Relaxed structures: amorphous Si49Al34Mg17 oxide

A learned potential made each cell by melting and quenching, and DFT then relaxed it at 0 K.

A cell of the glass, with its volume free (Al12Mg6O60Si18), relaxed in r2SCAN+rVV10:
96
Lattice="10.6305 0 0 0 10.6305 0 0 0 10.6305" pbc="T T T"
Mg 5.029 8.985 0.018
O 6.996 7.933 0.221
O 6.543 2.622 0.326
Al 9.858 5.955 0.409
Mg 8.175 3.614 0.55
Si 5.725 1.31 0.647
O 5.628 5.769 0.74
O 8.872 1.217 0.839
O 1.851 2.945 0.873
O 8.175 5.644 0.876
Si 1.911 4.551 1.057
O 6.633 0.034 1.278
Si 6.927 6.588 1.257
O 10.031 7.466 1.424
Si 10.188 9.022 1.484
O 3.816 9.37 1.454
O 0.39 5.03 1.566
O 4.636 1.534 1.817
O 0.972 9.717 1.809
Si 8.064 0.425 1.974
Mg 4.225 3.37 2.25
O 2.993 4.953 2.225
Si 2.444 9.105 2.257
O 8.957 9.72 2.422
O 8.592 3.579 2.573
O 2.15 7.59 2.615
O 7.019 7.013 2.795
Al 10.228 4.224 3.02
Mg 4.758 10.54 2.993
O 7.751 1.259 3.333
Al 3.035 6.345 3.404
O 0.654 3.003 3.616
O 5.987 3.285 3.636
O 6.118 9.288 3.62
O 2.838 10.077 3.574
Si 7.582 2.875 3.651
O 4.611 6.947 3.727
Si 5.977 7.685 3.898
O 3.311 2.975 3.978
O 9.881 5.47 4.134
Mg 8.023 9.112 4.436
Si 1.831 2.76 4.677
Al 4.79 2.728 4.874
O 2.401 5.973 4.948
O 5.039 1.003 5.008
O 8.116 3.195 5.137
Si 2.266 10.314 5.093
O 1.931 1.252 5.287
O 6.848 7.668 5.286
O 9.486 7.83 5.319
O 0.948 9.49 5.347
Si 9.738 6.246 5.488
O 1.618 3.73 5.958
O 3.522 9.79 6.02
O 8.666 10.113 6.102
Si 1.793 5.32 6.252
O 8.377 5.618 6.324
Al 10.198 9.155 6.257
Si 4.764 0.152 6.371
O 4.501 3.444 6.399
O 5.551 5.842 6.489
O 0.317 6.012 6.536
Si 8.229 3.924 6.578
Al 6.945 6.805 6.834
O 6.15 10.131 6.863
Si 5.408 4.447 7.233
O 9.491 3.375 7.33
O 6.871 3.72 7.413
Si 7.66 9.952 7.391
O 4.243 1.019 7.612
O 2.562 5.534 7.674
O 7.66 8.331 7.8
O 10.426 9.099 7.954
O 8.082 0.147 8.701
O 1.448 3.322 8.733
O 4.739 4.71 8.726
O 6.918 6.2 8.687
Al 10.346 3.367 8.803
Al 2.969 4.183 8.886
Mg 2.714 6.926 9.134
Si 3.829 1.111 9.152
Al 7.852 7.483 9.36
Si 10.627 8.419 9.366
O 10.487 1.702 9.518
O 9.569 7.133 9.541
O 4.496 7.536 9.469
O 2.403 0.499 9.579
O 3.67 2.65 9.594
Al 5.408 6.071 9.642
Al 9.285 0.541 9.896
O 1.403 8.006 9.865
O 5.068 0.412 10.021
Al 1.608 2.019 9.996
O 9.699 4.38 10.056
O 2.46 5.244 10.307
O 9.914 9.546 10.478

A cell of the glass, with its volume free (Al12Mg6O60Si18), relaxed in r2SCAN+rVV10:
96
Lattice="10.6141 0 0 0 10.6141 0 0 0 10.6141" pbc="T T T"
O 9.521 6.646 0.21
Al 4.13 0.273 0.293
O 3.642 1.96 0.475
O 5.938 0.678 0.581
Al 7.096 9.8 0.551
Mg 4.539 7.833 0.704
Si 8.067 6.657 0.799
Si 9.562 2.756 0.855
Si 6.413 2.223 1.016
O 10.317 9.601 1.017
O 8.032 2.29 1.085
O 7.666 8.098 1.397
O 3.549 9.55 1.397
O 10.38 1.572 1.64
O 4.747 6.012 1.593
O 9.995 4.075 1.676
O 7.893 5.596 2.014
Al 9.573 0.048 2.178
O 7.825 10.318 2.234
O 5.892 2.462 2.52
O 2.227 5.779 2.531
Si 9.253 5.038 2.749
Si 3.779 5.559 2.808
O 1.44 8.415 2.805
Si 2.6 9.482 2.753
O 5.723 8.41 2.949
Al 7.4 8.786 3.035
O 2.281 0.384 3.234
Mg 0.911 1.676 3.245
O 3.951 4.003 3.248
O 10.147 6.214 3.315
Al 1.175 6.799 3.455
Si 5.124 3.067 3.823
O 9.926 0.284 3.902
O 8.647 4.033 3.911
O 4.249 6.489 4.078
O 3.598 9.107 4.083
Si 4.801 7.981 4.217
O 6.145 3.974 4.695
O 8.082 8.751 4.699
Mg 3.475 0.304 4.803
O 4.503 1.92 4.785
O 0.56 2.663 4.812
Si 7.598 4.51 5.143
Mg 9.273 2.38 5.164
O 1.664 6.805 5.153
Al 9.162 10.073 5.265
O 7.62 6.08 5.382
O 5.618 8.192 5.553
Al 7.188 7.638 5.914
O 8.29 0.848 5.976
Si 1.119 3.136 6.265
O 8.283 3.647 6.299
O 2.666 2.885 6.45
O 0.707 4.692 6.474
O 10.072 9.367 6.531
Si 1.501 6.099 6.558
O 3.569 0.342 6.734
Al 4.177 2.032 6.72
O 5.977 2.004 6.878
Si 7.237 1.015 7.24
O 0.003 2.413 7.294
O 0.395 7.023 7.414
O 2.783 5.891 7.55
Si 0.391 8.67 7.595
O 1.875 9.212 7.639
O 6.816 10.144 7.653
O 7.065 7.412 7.79
O 4.434 8.678 7.809
Si 3.357 9.83 7.927
Mg 9.06 3.581 8.061
O 6.441 4.717 8.248
O 7.725 2.026 8.476
O 4.412 2.513 8.525
O 8.958 5.585 8.494
Al 5.998 8.838 8.483
Al 6.159 2.98 8.598
Si 7.379 5.976 8.597
Al 0.362 1.862 8.946
O 10.303 8.432 9.111
O 0.114 0.222 9.242
O 1.882 2.489 9.187
Si 2.821 5.84 9.206
Al 10.349 6.546 9.297
O 3.463 10.524 9.366
Si 3.31 2.78 9.737
O 1.303 5.962 9.692
O 3.983 6.777 9.787
O 9.884 2.916 9.891
O 3.45 4.414 9.868
O 8.338 10.011 9.998
Si 9.912 9.758 10.089
O 6.986 6.257 10.199
O 5.832 8.934 10.251
O 6.03 3.297 10.456
Mg 5.19 5.182 10.524

A cell of the glass, with its volume free (Al14Mg7O64Si18), relaxed in r2SCAN+rVV10:
103
Lattice="10.934 0 0 0 10.934 0 0 0 10.934" pbc="T T T"
O 10.555 3.759 0.034
O 7.136 9.979 0.022
Si 4.21 3.355 0.338
Al 6.446 5.41 0.399
O 4.887 1.92 0.483
O 9.433 8.019 0.545
Si 0.112 8.561 0.519
O 9.215 1.173 0.699
Al 0.999 3.021 0.827
O 5 4.622 0.94
Mg 8.935 3.326 1.041
O 0.111 10.125 0.954
O 2.787 3.459 1.162
O 7.283 6.66 1.228
O 0.935 7.532 1.359
Si 10.429 0.5 1.686
Si 8.727 7.055 1.771
O 4.788 10.602 1.772
Si 5.303 1.21 1.885
O 6.917 1.175 1.868
O 0.514 1.693 1.87
O 9.606 5.66 1.917
O 1.014 4.442 2.285
O 2.617 9.168 2.409
Al 2.77 4.543 2.606
O 3.208 6.286 2.615
Si 4.087 9.618 2.835
O 9.5 0.063 2.925
Al 1.869 7.644 2.868
O 4.633 2.078 3.043
Si 10.827 5.356 2.97
O 5.023 8.255 3.017
Al 8.016 1.102 3.189
O 8.65 2.768 3.173
O 8.831 7.798 3.189
O 0.556 6.665 3.679
Si 4.189 7.088 3.753
Mg 8.722 9.538 4.055
O 3.218 4.013 4.198
O 10.152 4.59 4.212
O 4.115 10.349 4.288
O 7.491 0.003 4.405
Si 9.079 3.461 4.61
O 2.901 7.706 4.578
Al 4.339 2.487 4.733
O 4.957 6.134 4.759
Mg 9.993 7.234 4.812
O 1.522 10.285 5.113
O 6.071 1.916 5.27
O 7.837 4.099 5.396
O 9.914 9.034 5.433
Si 3.004 10.823 5.387
O 3.18 1.462 5.513
O 9.805 2.298 5.523
Al 3.787 5.062 5.52
Al 6.608 0.258 5.891
O 4.769 3.804 6.134
Al 6.452 3.402 6.15
O 6.457 9.404 6.209
Al 0.283 9.81 6.206
O 9.895 6.164 6.339
Mg 3.059 8.051 6.536
O 2.724 5.85 6.72
O 3.469 10.024 6.791
Si 9.657 1.518 6.938
O 8.093 0.974 7.007
O 7.408 7.012 7.092
O 10.699 0.268 7.192
Si 6.38 8.273 7.303
O 1.053 8.511 7.29
O 5.665 0.704 7.458
Si 8.883 6.457 7.48
O 4.89 7.636 7.64
O 6.824 3.303 7.915
Al 4.126 0.141 8.061
O 2.885 1.335 8.24
Al 6.935 1.573 8.239
Si 2.214 5.475 8.221
O 9.963 2.399 8.27
O 1.721 3.901 8.366
O 9.575 7.701 8.422
O 8.804 5.206 8.54
Si 0.298 7.749 8.499
O 0.751 6.175 8.585
O 6.844 8.882 8.798
Si 2.496 2.593 9.101
Mg 10.506 4.132 9.063
Al 7.325 4.462 9.136
Mg 10.862 0.85 9.245
O 3.241 6.082 9.274
Al 4.789 6.838 9.271
O 6.121 5.709 9.551
O 4.695 10.38 9.554
O 3.791 3.376 9.705
O 9.285 10.58 9.687
Mg 8.581 8.769 9.77
O 7.302 1.463 9.881
O 0.533 8.573 9.872
Si 5.81 9.387 10.083
O 1.398 2.041 10.18
O 5.149 7.999 10.543
Si 8.151 0.361 10.631
O 7.58 4.132 10.848

A cell of the glass, with its volume free (Al12Mg6O60Si18), relaxed in r2SCAN+rVV10:
96
Lattice="10.5916 0 0 0 10.5916 0 0 0 10.5916" pbc="T T T"
O 0.767 1.291 0.012
O 7.811 4.477 0.037
Si 2.195 0.558 0.131
Si 4.818 7.048 0.084
Si 9.812 0.864 0.32
O 5.622 2.213 0.732
O 3.342 7.081 0.739
Si 4.157 2.723 0.932
Mg 1.359 8.042 0.923
O 2.114 9.849 1.111
O 3.18 1.38 1.164
Mg 7.165 3.046 1.212
O 5.885 6.738 1.306
O 9.943 3.975 1.395
Si 7.417 7.249 1.511
O 10.069 8.335 1.515
O 1.788 4.96 1.635
O 9.615 0.702 1.921
O 4.675 9.648 2.003
Al 2.832 6.195 2.179
O 7.257 8.813 2.168
Si 0.565 4.294 2.379
O 4.029 3.465 2.467
Al 3.205 10.395 2.544
O 8.136 6.381 2.636
Mg 9.115 9.495 2.622
O 1.671 7.329 2.721
Si 5.853 9.272 2.978
O 1.173 2.956 3.129
O 6.759 3.56 3.148
O 4.055 5.856 3.4
Al 10.071 1.029 3.655
Al 5.212 4.348 3.728
O 10.534 5.121 3.694
O 0.546 10.12 3.698
O 2.917 1.133 3.801
O 9.276 2.622 3.838
Al 2.889 2.868 3.788
O 6.142 0.003 3.869
Al 1.309 8.476 3.894
Al 8.956 5.84 4.033
O 5.575 8.036 3.975
O 2.819 9.36 4.055
O 8.698 0.011 4.199
Si 7.838 3.163 4.341
Si 4.717 6.831 4.608
Al 1.897 0.146 4.865
Si 7.302 0.385 4.912
O 4.478 3.256 4.931
Mg 0.297 3.52 4.917
O 8.188 4.577 5.025
O 5.78 5.648 4.993
O 7.213 1.976 5.262
O 0.409 1.308 5.37
O 2.198 3.522 5.431
O 8.84 6.949 5.428
O 0.62 8.004 5.406
O 3.666 7.305 5.689
O 7.261 10.038 6.204
Si 3.583 3.348 6.326
Mg 7.162 5.985 6.374
Si 10.012 7.583 6.355
O 2.441 10.258 6.544
O 10.093 3.276 6.732
Al 3.295 8.593 6.813
Si 10.403 1.674 6.897
O 3.56 1.897 7.093
O 9.392 8.752 7.298
O 9.15 0.781 7.391
O 3.994 4.408 7.424
O 10.587 6.347 7.418
O 4.752 9.217 7.492
Si 8.289 9.968 7.46
Si 2.547 0.829 7.738
Al 9.675 4.666 7.777
O 8.041 5.059 7.789
O 6.545 7.223 7.815
O 1.063 1.469 7.866
O 2.077 8.013 7.891
Si 5.938 8.607 8.387
Si 1.233 6.864 8.576
O 7.23 9.637 8.636
O 2.087 5.614 9.008
Al 3.609 4.773 9.099
O 2.862 0.33 9.251
O 10.235 4.234 9.339
Mg 7.08 5.814 9.282
O 4.989 5.766 9.682
O 0.361 7.548 9.784
O 5.293 8.365 9.89
O 9.441 10.105 10.115
O 3.508 3.52 10.302
O 8.874 2.173 10.53
Si 9.277 3.805 10.518
Al 9.512 8.374 10.464
O 8.05 7.347 10.59

A cell of the glass, with its volume free (Al12Mg6O60Si18), relaxed in r2SCAN+rVV10:
96
Lattice="10.5968 0 0 0 10.5968 0 0 0 10.5968" pbc="T T T"
Al 7.307 2.965 0.066
O 8.422 4.338 0.189
O 9.987 9.24 0.26
Mg 5.979 8.616 0.351
Si 3.972 0.44 0.454
O 6.792 6.413 0.511
Si 9.85 4.245 0.908
Si 5.932 5.123 1.035
O 4.887 9.984 1.143
O 2.966 1.522 1.17
O 4.362 5.701 1.3
O 0.101 5.596 1.392
O 0.146 0.933 1.562
O 7.349 2.195 1.619
Al 10.385 9.769 1.879
O 9.804 3.435 2.304
O 6.497 4.516 2.4
O 4.92 2.428 2.48
O 1.228 9.037 2.571
Si 10.585 2.045 2.749
Al 3.228 2.439 2.758
Si 6.424 2.874 2.775
Si 3.819 5.805 2.905
O 2.471 6.759 2.908
O 9.033 9.617 2.905
O 1.444 2.727 3.032
Mg 0.996 4.997 3.078
O 3.086 4.381 3.27
O 3.806 8.98 3.386
O 6.415 9.784 3.443
Si 2.306 8.346 3.52
O 7.586 7.535 3.598
O 4.997 6.247 3.824
Si 7.882 9.103 3.852
O 9.862 1.44 4.006
O 6.792 2.785 4.335
Si 5.083 9.42 4.277
O 3.346 2.19 4.629
Al 6.391 6.878 4.646
Al 2.553 3.769 5.06
O 1.001 4.898 5.051
O 1.98 8.252 5.079
O 4.74 0.087 5.184
O 5.472 8.287 5.422
O 8.109 9.437 5.454
Al 9.371 1.753 5.6
Si 3.925 1.265 5.872
O 7.323 6.079 5.857
Al 6.552 2.641 6.031
O 9.457 3.463 5.955
O 3.769 4.587 5.968
O 1.442 2.923 6.299
Si 0.272 4.096 6.302
O 7.797 1.392 6.353
O 10.512 0.767 6.574
O 2.786 0.716 6.821
O 5.026 2.059 6.762
Al 1.936 8.079 6.786
Al 7.65 10.313 6.846
O 6.431 3.975 7.17
Si 6.688 5.554 7.199
Si 3.776 5.521 7.251
O 5.224 6.412 7.307
O 2.516 6.504 7.29
Mg 5.039 8.488 7.42
O 0.436 8.728 7.375
Al 1.477 1.572 7.507
Si 10.472 10.166 7.715
O 0.294 4.558 7.877
O 3.12 8.901 7.887
O 6.219 10.222 7.945
O 8.891 10.018 8.176
Mg 5.151 3.166 8.628
O 7.487 5.761 8.564
O 3.924 4.723 8.655
O 0.7 0.454 8.792
O 1.932 2.656 8.9
O 7.063 2.058 9.147
Si 1.073 3.993 9.206
Si 6.334 0.608 9.31
Si 3.007 8.748 9.521
O 7.515 8.112 9.63
O 4.84 1.147 9.778
O 4.433 7.957 9.798
Si 7.954 6.561 9.862
O 9.553 6.585 9.927
Al 8.599 9.454 9.892
O 1.654 5.293 9.961
Mg 3.455 6.093 10.031
O 1.907 7.729 10.153
O 2.785 10.215 10.202
O 0.128 3.347 10.421
O 7.188 10.394 10.406
Mg 1.302 1.228 10.512
O 5.829 3.979 10.484
Al 0.564 6.653 10.528

A cell of the glass, with its volume free (Al12Mg6O60Si18), relaxed in r2SCAN+rVV10:
96
Lattice="10.7073 0 0 0 10.7073 0 0 0 10.7073" pbc="T T T"
O 4.777 3.307 0.161
Si 6.259 3.924 0.178
Si 10.639 9.418 0.237
O 6.181 5.542 0.265
O 0.015 2.575 0.565
O 3.6 6.213 0.634
O 5.608 8.01 0.568
O 9.373 10.333 0.6
Al 3.2 3.138 0.788
O 10.662 7.898 0.764
O 2.648 1.457 0.924
O 10.701 5.277 0.918
O 1.089 10.263 1.02
O 6.925 10.202 1.148
Al 2.982 10.336 1.16
Al 0.88 1.319 1.269
O 7.094 3.394 1.446
Si 0.097 6.633 1.785
Si 6.021 9.025 1.755
O 4.598 9.834 2.084
Al 3.077 5.755 2.242
O 2.866 4.019 2.274
O 1.526 6.544 2.592
Si 7.673 4.006 2.805
O 9.208 3.513 2.942
O 0.406 1.539 2.972
O 7.391 5.57 3.009
O 6.806 8.351 3.044
O 2.595 10.535 3.015
O 9.797 6.713 3.055
O 4.144 6.228 3.539
Al 4.251 0.215 3.598
O 4.136 1.992 3.618
Al 8.128 7.023 3.75
Si 10.299 2.775 3.867
Mg 2.498 2.979 3.94
Al 1.224 0.276 3.99
O 6.858 3.299 4.035
O 6.013 0.43 4.087
O 0.739 3.888 4.164
Mg 0.664 5.861 4.346
Al 5.664 2.119 4.466
O 0.457 9.565 4.472
Mg 7.22 9.716 4.515
O 8.772 8.563 4.736
O 9.64 1.903 5.045
Si 3.933 6.613 5.073
O 1.759 1.426 5.181
Mg 6.449 4.715 5.307
O 7.994 6.202 5.387
O 3.997 8.224 5.358
Si 10.227 8.709 5.425
O 2.449 6.127 5.553
O 3.904 10.696 5.613
O 0.241 7.271 5.764
O 5.217 2.981 5.947
O 5.051 5.954 6.026
Si 4.697 9.403 6.213
O 6.289 9.403 6.198
Al 2.638 0.901 6.551
Al 9.697 2.219 6.773
O 10.287 3.855 6.759
Al 1.558 6.868 6.9
O 10.165 9.434 6.89
Si 7.967 6.085 7.013
O 7.035 4.749 7.194
O 3.231 2.127 7.544
O 8.169 2.059 7.536
Si 4.669 2.832 7.486
O 0.033 1.155 7.726
O 2.007 10.303 7.707
Al 5.574 5.733 7.776
O 9.399 6.106 7.757
O 6.898 7.066 7.757
O 4.44 9.354 7.861
Si 0.29 10.323 7.945
Si 10.457 4.875 7.955
O 1.259 5.525 7.991
O 4.456 4.331 8.111
O 2.321 7.846 8.113
Mg 6.624 8.91 8.084
O 5.698 1.867 8.299
Si 2.985 9.209 8.649
Si 7.225 2.189 8.801
O 4.665 6.61 9.099
Mg 2.976 5.254 9.162
O 10.218 4.169 9.365
O 7.777 9.385 9.427
O 0.214 9.549 9.357
O 7.111 3.628 9.552
O 7.652 1.223 10.028
O 3.138 9.574 10.196
O 2.023 4.003 10.384
Si 7.894 10.445 10.581
Si 0.392 4.006 10.694
Si 5.032 6.629 10.696
